Relaxed structures from a DFT study of In(acac)3 adsorbed on bare bixbyite In2O3(111)

They can include metastable forms and reference structures, such as a clean host or a free molecule. Learned potentials proposed many of the starting structures, and made any amorphous part.

A slab (C15H21In49O78), relaxed in r2SCAN+rVV10 with the first 40 atoms held:
163
Lattice="14.3236 0 0 -7.1618 12.4046 0 0 0 32" pbc="T T F"
O -0.072 6.263 5
O 1.769 9.211 5
O -1.705 9.331 5
O 3.417 6.011 5.369
O -3.668 6.436 5.37
O 0.243 12.359 5.369
O 10.505 0.03 5.508
O 8.788 2.981 5.468
O 1.933 3.287 5.507
O 5.347 3.3 5.468
O 7.343 6.12 5.468
O 9.039 9.083 5.508
In -0.003 8.268 5.784
In 6.966 1.944 5.857
In 9.152 5.06 5.857
In 5.36 5.396 5.857
In -1.804 5.543 5.966
In 3.259 8.071 5.965
In -1.462 11.191 5.966
In 10.611 2.016 6.104
In 3.6 2.203 6.105
In 1.517 5.307 6.093
In 7.268 8.181 6.105
In -3.327 8.433 6.094
In 1.802 11.065 6.093
In 0.326 2.225 6.333
In -5.4 11.005 6.333
In 5.066 11.575 6.333
O 1.904 0.682 6.372
O 12.775 1.308 6.37
O 6.798 10.41 6.373
O 5.116 0.781 6.595
O 11.085 4.04 6.595
O 5.277 7.579 6.595
O -0.346 4.232 6.854
O 3.665 9.989 6.854
O -3.326 10.585 6.854
O 1.596 7.308 7.069
O -1.633 7.364 7.07
O 0.03 10.133 7.069
O 5.465 5.041 7.947
O 7.223 2.187 7.954
O 8.816 5.158 7.961
O 10.513 1.823 8.232
O 3.474 2.379 8.23
O 7.497 8.203 8.234
O 1.93 4.871 8.354
O -3.902 8.287 8.383
O 1.977 11.654 8.363
O 0.305 1.993 8.469
O -5.594 11.146 8.476
O 5.279 11.678 8.457
In 5.607 7.129 8.746
In 5.349 1.284 8.751
In 12.576 1.362 8.791
In 10.523 4.001 8.769
In 6.849 10.22 8.814
In 2.042 0.84 8.858
In 7.16 4.129 8.96
In 0.001 4.152 8.976
In -3.575 10.335 8.978
In 3.578 10.341 8.966
In 1.733 6.915 9.122
In -2.045 7.416 9.144
In 0.302 10.459 9.11
In 8.715 1.143 9.192
In 3.796 4.28 9.165
In 8.977 6.974 9.201
O -0.315 6.269 9.521
O 1.874 9.023 9.46
O -1.564 9.531 9.492
O -1.942 3.4 9.574
O 5.185 9.038 9.578
O -3.253 12.379 9.593
O 6.828 0.058 9.723
O 3.82 6.463 9.679
O 10.833 5.869 9.794
O 5.536 3.097 9.978
O 8.856 3.213 9.981
O 7.091 6.063 9.978
O 12.701 0.927 10.833
O 1.645 0.961 10.912
O 7.109 10.564 10.868
O 0.288 4.04 11.091
O -3.834 10.096 11.105
O 3.493 10.691 11.087
O 3.265 4.21 11.271
O 9.156 7.523 11.331
O 9.029 0.692 11.364
O 1.614 6.977 11.438
O -1.903 7.55 11.544
In 2.103 9.1 11.594
In -1.764 9.648 11.622
O 0.358 10.247 11.631
In -0.247 6.047 11.711
In -1.528 2.928 11.762
In 3.692 6.249 11.807
In 7.043 0.084 11.851
In 10.691 6.176 11.945
In 8.603 9.505 11.938
In 5.342 9.615 11.851
In -3.84 12.274 11.862
In 11.05 0.201 11.965
In 14.316 0.01 12.123
In 1.783 2.81 12.084
In 8.941 2.9 12.074
In 5.152 3.208 12.064
In 7.322 6.334 12.067
O 6.967 2.153 12.499
O 10.896 2.28 12.526
O 8.948 4.994 12.475
O 5.51 5.294 12.502
O 3.817 8.241 12.45
O -1.89 11.582 12.46
O -1.963 4.939 12.573
O 6.898 8.33 12.586
O 3.658 1.851 12.651
O -0.003 1.977 12.924
O -5.472 11.352 12.95
O 5.375 11.476 12.96
O 1.567 4.505 13.577
O -0.187 6.595 13.915
H 8.748 7.947 14.127
H 0.467 9.126 14.183
H -4.44 9.332 14.191
O -3.268 6.775 14.291
C 2.235 5.044 14.489
C 0.813 7.074 14.612
H 3.457 3.3 14.738
In -1.756 5.177 14.671
H 4.336 4.849 14.794
C -4.857 8.482 14.751
H 9.02 2.394 14.941
C 1.946 6.366 14.939
C 3.413 4.332 15.087
C 0.634 8.49 15.061
H 9.897 0.861 15.246
C -3.742 7.583 15.176
H 1.3 1.904 15.326
O 10.977 3.924 15.291
C 11.096 2.652 15.404
O -0.444 3.71 15.425
H 12.211 0.857 15.549
C 9.796 1.907 15.533
C 12.288 1.935 15.494
C -0.74 2.47 15.537
H 0.196 0.531 15.559
H 2.669 6.841 15.589
H 1.487 8.866 15.622
H 8.933 8.915 15.594
H -0.275 8.568 15.664
C 0.409 1.559 15.846
H 3.36 4.361 16.177
O -1.465 6.176 16.538
C -3.273 7.721 16.482
H 9.467 1.942 16.576
H 0.601 1.592 16.924
C -2.193 7.058 17.084
H -3.791 8.447 17.092
C -1.822 7.404 18.497
H -0.773 7.707 18.523
H -2.442 8.192 18.916
H -1.905 6.505 19.111

A slab (C15H21In49O78), relaxed in r2SCAN+rVV10 with the first 40 atoms held:
163
Lattice="14.3236 0 0 -7.1618 12.4046 0 0 0 32" pbc="T T F"
O -0.072 6.263 5
O 1.769 9.211 5
O -1.705 9.331 5
O 3.417 6.011 5.369
O -3.668 6.436 5.37
O 0.243 12.359 5.369
O 10.505 0.03 5.508
O 8.788 2.981 5.468
O 1.933 3.287 5.507
O 5.347 3.3 5.468
O 7.343 6.12 5.468
O 9.039 9.083 5.508
In -0.003 8.268 5.784
In 6.966 1.944 5.857
In 9.152 5.06 5.857
In 5.36 5.396 5.857
In -1.804 5.543 5.966
In 3.259 8.071 5.965
In -1.462 11.191 5.966
In 10.611 2.016 6.104
In 3.6 2.203 6.105
In 1.517 5.307 6.093
In 7.268 8.181 6.105
In -3.327 8.433 6.094
In 1.802 11.065 6.093
In 0.326 2.225 6.333
In -5.4 11.005 6.333
In 5.066 11.575 6.333
O 1.904 0.682 6.372
O 12.775 1.308 6.37
O 6.798 10.41 6.373
O 5.116 0.781 6.595
O 11.085 4.04 6.595
O 5.277 7.579 6.595
O -0.346 4.232 6.854
O 3.665 9.989 6.854
O -3.326 10.585 6.854
O 1.596 7.308 7.069
O -1.633 7.364 7.07
O 0.03 10.133 7.069
O 5.465 5.041 7.948
O 7.223 2.188 7.954
O 8.816 5.158 7.961
O 10.513 1.824 8.232
O 3.474 2.379 8.23
O 7.496 8.203 8.234
O 1.93 4.871 8.355
O -3.902 8.287 8.383
O 1.977 11.654 8.363
O 0.305 1.993 8.469
O -5.594 11.146 8.476
O 5.279 11.677 8.457
In 5.607 7.129 8.746
In 5.349 1.284 8.751
In 12.576 1.362 8.791
In 10.523 4.001 8.769
In 6.849 10.22 8.814
In 2.042 0.84 8.858
In 7.16 4.129 8.96
In 0.001 4.152 8.976
In -3.575 10.335 8.978
In 3.578 10.341 8.966
In 1.734 6.915 9.122
In -2.045 7.416 9.144
In 0.302 10.459 9.11
In 8.714 1.143 9.192
In 3.795 4.28 9.166
In 8.977 6.973 9.201
O -0.315 6.269 9.52
O 1.874 9.022 9.46
O -1.564 9.531 9.492
O -1.942 3.4 9.574
O 5.184 9.038 9.578
O -3.253 12.379 9.593
O 6.827 0.058 9.723
O 3.821 6.462 9.681
O 10.833 5.869 9.794
O 5.535 3.097 9.978
O 8.856 3.213 9.98
O 7.091 6.063 9.979
O 12.7 0.927 10.832
O 1.644 0.96 10.911
O 7.109 10.564 10.868
O 0.288 4.04 11.091
O -3.834 10.096 11.105
O 3.492 10.691 11.087
O 3.264 4.21 11.274
O 9.156 7.523 11.331
O 9.028 0.692 11.364
O 1.614 6.977 11.437
O -1.903 7.55 11.543
In 2.103 9.1 11.594
In -1.764 9.647 11.622
O 0.358 10.247 11.629
In -0.247 6.047 11.709
In -1.528 2.928 11.762
In 3.692 6.249 11.809
In 7.042 0.084 11.851
In 10.691 6.177 11.946
In 8.603 9.505 11.939
In 5.341 9.615 11.851
In -3.84 12.273 11.861
In 11.049 0.201 11.965
In 14.316 0.009 12.123
In 1.782 2.808 12.085
In 8.94 2.9 12.074
In 5.151 3.208 12.064
In 7.322 6.334 12.068
O 6.967 2.153 12.498
O 10.895 2.281 12.525
O 8.948 4.994 12.476
O 5.51 5.293 12.503
O 3.817 8.241 12.451
O -1.89 11.581 12.46
O -1.962 4.94 12.573
O 6.898 8.33 12.587
O 3.658 1.85 12.65
O -0.006 1.975 12.924
O -5.473 11.351 12.95
O 5.374 11.476 12.96
O 1.56 4.491 13.584
O -0.178 6.594 13.913
H 8.758 7.955 14.133
H 0.489 9.121 14.159
H -4.434 9.345 14.187
O -3.26 6.786 14.289
C 2.234 5.03 14.492
C 0.827 7.071 14.605
H 3.446 3.279 14.743
In -1.751 5.183 14.67
H 4.333 4.824 14.802
C -4.844 8.494 14.751
H 8.974 2.47 14.934
C 1.954 6.356 14.937
C 0.661 8.492 15.042
C 3.407 4.311 15.092
H 9.823 0.916 15.216
C -3.725 7.6 15.171
H 1.247 1.86 15.336
O 10.959 3.956 15.286
C 11.055 2.683 15.398
O -0.467 3.695 15.43
H 12.141 0.87 15.545
C 12.236 1.946 15.492
C 9.742 1.96 15.518
C -0.784 2.46 15.541
H 0.118 0.506 15.559
H 2.682 6.829 15.582
H 1.522 8.868 15.591
H 8.95 8.927 15.596
H -0.241 8.582 15.653
C 0.348 1.529 15.851
H 3.351 4.339 16.182
O -1.448 6.188 16.531
C -3.242 7.749 16.471
H 9.414 1.987 16.561
H 0.535 1.553 16.93
C -2.161 7.085 17.071
H -3.75 8.484 17.079
C -1.773 7.446 18.476
H -0.718 7.726 18.49
H -2.374 8.254 18.887
H -1.871 6.56 19.106

A slab (C15H21In49O78), relaxed in r2SCAN+rVV10 with the first 40 atoms held:
163
Lattice="14.3236 0 0 -7.1618 12.4046 0 0 0 32" pbc="T T F"
O -0.072 6.263 5
O 1.769 9.211 5
O -1.705 9.331 5
O 3.417 6.011 5.369
O -3.668 6.436 5.37
O 0.243 12.359 5.369
O 10.505 0.03 5.508
O 8.788 2.981 5.468
O 1.933 3.287 5.507
O 5.347 3.3 5.468
O 7.343 6.12 5.468
O 9.039 9.083 5.508
In -0.003 8.268 5.784
In 6.966 1.944 5.857
In 9.152 5.06 5.857
In 5.36 5.396 5.857
In -1.804 5.543 5.966
In 3.259 8.071 5.965
In -1.462 11.191 5.966
In 10.611 2.016 6.104
In 3.6 2.203 6.105
In 1.517 5.307 6.093
In 7.268 8.181 6.105
In -3.327 8.433 6.094
In 1.802 11.065 6.093
In 0.326 2.225 6.333
In -5.4 11.005 6.333
In 5.066 11.575 6.333
O 1.904 0.682 6.372
O 12.775 1.308 6.37
O 6.798 10.41 6.373
O 5.116 0.781 6.595
O 11.085 4.04 6.595
O 5.277 7.579 6.595
O -0.346 4.232 6.854
O 3.665 9.989 6.854
O -3.326 10.585 6.854
O 1.596 7.308 7.069
O -1.633 7.364 7.07
O 0.03 10.133 7.069
O 5.455 5.048 7.947
O 7.217 2.194 7.956
O 8.808 5.162 7.951
O 10.52 1.813 8.241
O 3.465 2.38 8.229
O 7.491 8.2 8.233
O 1.923 4.875 8.37
O -3.917 8.287 8.36
O 1.967 11.648 8.36
O 0.295 1.979 8.476
O -5.599 11.141 8.463
O 5.277 11.68 8.468
In 5.602 7.112 8.739
In 2.046 0.827 8.813
In 5.357 1.276 8.766
In 10.529 3.979 8.755
In 6.852 10.22 8.786
In 12.571 1.342 8.867
In 0.002 4.137 8.975
In 7.156 4.132 8.958
In -3.586 10.33 8.963
In 3.554 10.353 8.98
In 1.745 6.935 9.123
In -2.046 7.44 9.117
In 0.308 10.456 9.143
In 8.703 1.147 9.199
In 3.785 4.276 9.171
In 8.977 6.97 9.185
O -0.299 6.286 9.495
O 1.902 9.001 9.533
O 5.178 9.034 9.525
O -1.585 9.53 9.46
O -1.924 3.382 9.592
O -3.265 12.374 9.573
O 6.823 0.067 9.749
O 10.864 5.869 9.712
O 3.802 6.441 9.694
O 5.494 3.124 9.963
O 8.856 3.255 9.972
O 7.095 6.067 9.977
O 1.626 0.911 10.867
O 12.695 0.896 10.941
O 7.12 10.551 10.851
O 0.343 4.035 11.104
O -3.865 10.085 11.076
O 3.522 10.717 11.109
O 9.044 0.742 11.3
O 3.227 4.21 11.34
O 9.214 7.478 11.336
O 0.347 10.254 11.505
In -0.315 6.065 11.63
O 1.551 6.979 11.647
O -1.914 7.592 11.571
In -1.777 9.674 11.59
In 2.117 9.155 11.724
In 5.372 9.53 11.698
In -1.516 2.981 11.831
In 10.732 6.059 11.841
In 3.696 6.23 11.823
In -3.837 12.24 11.828
In 7.098 0.052 11.932
In 1.793 2.72 11.986
In 8.62 9.474 11.963
In 10.969 0.232 12.056
In 8.929 2.898 12.07
In 5.152 3.209 12.063
In 7.356 6.303 12.07
In -7.157 12.4 12.109
O 3.881 8.202 12.343
O 6.952 2.199 12.43
O -1.918 11.574 12.435
O 10.903 2.368 12.48
O -1.911 5.006 12.472
O 8.977 4.99 12.515
O 5.524 5.286 12.49
O 6.925 8.301 12.523
O 3.647 1.829 12.609
O -5.482 11.346 12.932
O 0.05 1.981 12.953
O 5.396 11.306 12.976
H -0.025 9.722 13.919
O 0.768 12.25 13.949
H 0.814 8.15 13.954
O 10.615 0.236 14.324
O 2.669 9.901 14.28
H 5.659 0.835 14.559
C 0.502 9.008 14.561
C 7.792 0.792 14.774
H 6.226 6.632 14.764
In 4.64 10.869 14.878
H 12.006 2.352 15.006
C 10.227 1.219 15.079
C 1.713 9.712 15.107
H 7.943 6.936 15.197
C 6.418 1.101 15.294
C 8.892 1.527 15.288
H -0.174 8.665 15.341
O 5.37 8.919 15.265
H 1.628 0.213 15.414
C 6.903 7.157 15.44
C 6.607 8.63 15.399
H 6.317 2.145 15.587
C 7.655 9.541 15.577
H 8.651 9.123 15.653
C 7.55 10.933 15.746
O 6.467 11.604 15.716
C 11.31 1.984 15.763
H -4.628 11.163 15.887
H 8.671 2.347 15.959
C -5.541 11.731 16.049
H 6.253 0.484 16.186
H 11.873 1.304 16.41
H 10.927 2.816 16.352
C 1.656 10.116 16.447
H 6.709 6.787 16.452
O 3.773 11.155 16.796
H 0.738 9.878 16.965
H -5.587 12.063 17.091
C 2.611 10.821 17.187
C 2.272 11.252 18.585
H 2.245 12.344 18.612
H 1.316 10.863 18.928
H 3.067 10.937 19.262

A slab (C15H21In49O78), relaxed in r2SCAN+rVV10 with the first 40 atoms held:
163
Lattice="14.3236 0 0 -7.1618 12.4046 0 0 0 32" pbc="T T F"
O -0.072 6.263 5
O 1.769 9.211 5
O -1.705 9.331 5
O 3.417 6.011 5.369
O -3.668 6.436 5.37
O 0.243 12.359 5.369
O 10.505 0.03 5.508
O 8.788 2.981 5.468
O 1.933 3.287 5.507
O 5.347 3.3 5.468
O 7.343 6.12 5.468
O 9.039 9.083 5.508
In -0.003 8.268 5.784
In 6.966 1.944 5.857
In 9.152 5.06 5.857
In 5.36 5.396 5.857
In -1.804 5.543 5.966
In 3.259 8.071 5.965
In -1.462 11.191 5.966
In 10.611 2.016 6.104
In 3.6 2.203 6.105
In 1.517 5.307 6.093
In 7.268 8.181 6.105
In -3.327 8.433 6.094
In 1.802 11.065 6.093
In 0.326 2.225 6.333
In -5.4 11.005 6.333
In 5.066 11.575 6.333
O 1.904 0.682 6.372
O 12.775 1.308 6.37
O 6.798 10.41 6.373
O 5.116 0.781 6.595
O 11.085 4.04 6.595
O 5.277 7.579 6.595
O -0.346 4.232 6.854
O 3.665 9.989 6.854
O -3.326 10.585 6.854
O 1.596 7.308 7.069
O -1.633 7.364 7.07
O 0.03 10.133 7.069
O 7.213 2.204 7.954
O 5.454 5.056 7.973
O 8.801 5.167 7.961
O 10.524 1.812 8.221
O 3.486 2.384 8.238
O 7.481 8.195 8.244
O 1.976 11.642 8.348
O 1.933 4.866 8.37
O -3.926 8.304 8.378
O 0.315 1.989 8.477
O -5.591 11.161 8.474
O 5.278 11.678 8.457
In 5.356 1.288 8.75
In 10.525 3.994 8.745
In 12.579 1.359 8.808
In 5.592 7.111 8.801
In 6.849 10.22 8.812
In 2.053 0.847 8.861
In -0.004 4.144 8.969
In 7.169 4.144 8.986
In -3.585 10.342 8.969
In 3.575 10.338 8.964
In 1.748 6.903 9.129
In -2.056 7.449 9.11
In 0.306 10.451 9.105
In 8.72 1.14 9.167
In 3.793 4.278 9.211
In 8.957 6.979 9.217
O -0.324 6.284 9.47
O 1.867 8.998 9.471
O -1.575 9.538 9.485
O -1.939 3.404 9.573
O 5.179 9.036 9.57
O -3.248 12.382 9.607
O 6.829 0.049 9.692
O 10.853 5.891 9.698
O 3.795 6.431 9.79
O 5.543 3.099 10.003
O 8.88 3.201 9.955
O 7.097 6.062 10.049
O 12.707 0.949 10.847
O 7.13 10.602 10.847
O 1.719 0.984 10.944
O 0.321 4.061 11.087
O -3.849 10.089 11.096
O 3.485 10.681 11.075
O 9.069 0.664 11.302
O 3.302 4.111 11.323
O 9.215 7.502 11.372
O 1.508 6.968 11.541
In -0.355 6.053 11.608
O -1.917 7.595 11.593
In 2.085 9.097 11.603
In -1.767 9.673 11.614
O 0.35 10.265 11.598
In 7.076 0.07 11.814
In -1.57 2.961 11.82
In 10.73 6.06 11.824
In 5.331 9.603 11.827
In 8.596 9.503 11.948
In -3.866 12.191 11.857
In 11.06 0.181 11.967
In 3.587 6.199 11.969
In 14.295 0.008 12.143
In 1.723 2.816 12.06
In 8.988 2.853 12.055
In 5.255 3.243 12.09
In 7.411 6.366 12.187
O 7.027 2.112 12.407
O 9.032 4.931 12.38
O -1.941 4.976 12.448
O 3.788 8.244 12.427
O -1.897 11.614 12.428
O 6.904 8.385 12.522
O 10.901 2.226 12.598
O 5.553 5.349 12.605
O 3.631 1.793 12.837
O -0.038 1.982 12.929
O 5.376 11.448 12.946
O -5.486 11.35 12.964
O 3.149 5.418 13.998
H 0.714 6.01 14.042
C 3.693 2.377 14.209
O 4.843 3.153 14.202
H 9.552 7.571 14.227
C 2.23 4.537 14.324
C 2.412 3.176 14.399
O 7.375 6.067 14.43
H 0.069 4.41 14.559
H 3.684 9.397 14.642
C 0.887 5.124 14.662
H 1.568 2.606 14.777
In 5.295 5.156 14.837
H 8.212 8.558 14.819
H 4.705 0.669 14.97
H 2.934 0.59 15.15
C 8.904 7.756 15.093
C 3.808 1.243 15.205
O 5.085 7.237 15.265
C 8.103 6.524 15.383
H 0.91 5.494 15.691
C 4.017 9.274 15.678
H 4.993 9.758 15.735
C 4.157 7.803 15.928
H 9.521 8.065 15.933
H 3.897 1.655 16.211
O 6.672 4.132 16.185
H 3.316 9.757 16.357
C 8.169 5.917 16.63
O 4.098 4.93 16.655
C 3.303 7.166 16.837
C 7.513 4.706 16.933
C 3.337 5.805 17.172
H 8.825 6.346 17.373
H 2.581 7.785 17.354
H 1.875 4.419 17.866
H 8.207 3.002 17.988
C 7.831 4 18.22
C 2.415 5.29 18.244
H 1.71 6.042 18.594
H 6.906 3.867 18.785
H 8.562 4.532 18.826
H 3.015 4.944 19.089

The free adsorbate (C15H21InO6), relaxed in r2SCAN+rVV10:
43
C15H21InO6
In -0.098 0.111 0.025
C -2.383 1.906 3.363
C -1.942 1.645 1.95
O -1.011 0.787 1.834
C -2.564 2.34 0.905
C -2.276 2.227 -0.462
C -3.053 3.06 -1.442
O -1.398 1.471 -0.986
H -2.71 0.965 3.811
H -3.185 2.638 3.426
H -1.525 2.251 3.942
H -3.344 3.036 1.18
H -3.551 2.397 -2.152
H -3.791 3.698 -0.961
H -2.357 3.673 -2.016
C 2.521 -0.746 -3.437
C 2.028 -0.068 -2.19
O 0.867 -0.424 -1.812
C 2.849 0.879 -1.563
C 2.538 1.627 -0.418
C 3.533 2.635 0.085
O 1.467 1.55 0.262
H 1.815 -0.551 -4.247
H 3.514 -0.417 -3.732
H 2.525 -1.825 -3.275
H 3.81 1.068 -2.019
H 4.427 2.691 -0.532
H 3.054 3.614 0.127
H 3.81 2.374 1.109
C 1.938 -3.361 1.868
C 0.864 -2.581 1.163
O 1.068 -1.327 1.103
C -0.245 -3.266 0.648
C -1.346 -2.699 -0.009
C -2.465 -3.595 -0.46
O -1.514 -1.466 -0.269
H 2.046 -2.974 2.883
H 1.731 -4.428 1.905
H 2.89 -3.19 1.362
H -0.261 -4.337 0.787
H -2.298 -4.639 -0.206
H -2.581 -3.496 -1.541
H -3.397 -3.252 -0.008
